Relaxed surfaces of MgPPt4 (P4/mmm)

Miller indices refer to the conventional cell with roughly a = 3.9 Å, c = 12.6 Å. A slab's termination, or an adsorbate's site, needn't be the most stable one. Unless it was free, the lattice is the bulk crystal's, which may come from another functional.

A (001) slab with CO added as an adsorbate (CMg8OP8Pt32), relaxed in r2SCAN with the first 28 atoms held:
50
Lattice="7.904 0 0 0 7.904 0 0 0 24.7739" pbc="T T F"
P 0 0 5.914
P 3.952 0 5.914
P 0 3.952 5.914
P 3.952 3.952 5.914
Pt 1.976 0 7.118
Pt 5.928 0 7.118
Pt 0 1.976 7.118
Pt 3.952 1.976 7.118
Pt 1.976 3.952 7.118
Pt 5.928 3.952 7.118
Pt 0 5.928 7.118
Pt 3.952 5.928 7.118
Pt 1.976 1.976 9.161
Pt 5.928 1.976 9.161
Pt 1.976 5.928 9.161
Pt 5.928 5.928 9.161
Mg 0 0 9.275
Mg 3.952 0 9.275
Mg 0 3.952 9.275
Mg 3.952 3.952 9.275
Pt 1.976 0 11.137
Pt 5.928 0 11.137
Pt 0 1.976 11.137
Pt 3.952 1.976 11.137
Pt 1.976 3.952 11.137
Pt 5.928 3.952 11.137
Pt 0 5.928 11.137
Pt 3.952 5.928 11.137
Mg 0 0 12.999
Mg 3.952 0 12.999
Mg 0 3.952 12.999
Mg 3.952 3.952 12.999
Pt 1.976 1.976 13.114
Pt 5.928 1.976 13.115
Pt 1.976 5.928 13.114
Pt 5.928 5.928 13.115
Pt 1.976 0 15.157
Pt 5.928 0 15.159
Pt 0 1.976 15.16
Pt 3.952 1.976 15.16
Pt 1.976 3.951 15.159
Pt 5.928 3.952 15.16
Pt 0 5.927 15.159
Pt 3.952 5.927 15.159
P 0.001 3.952 16.36
P 3.951 3.952 16.36
P 0.001 7.903 16.358
P 3.951 7.903 16.358
C 1.97 1.134 19.099
O 1.973 2.261 19.099
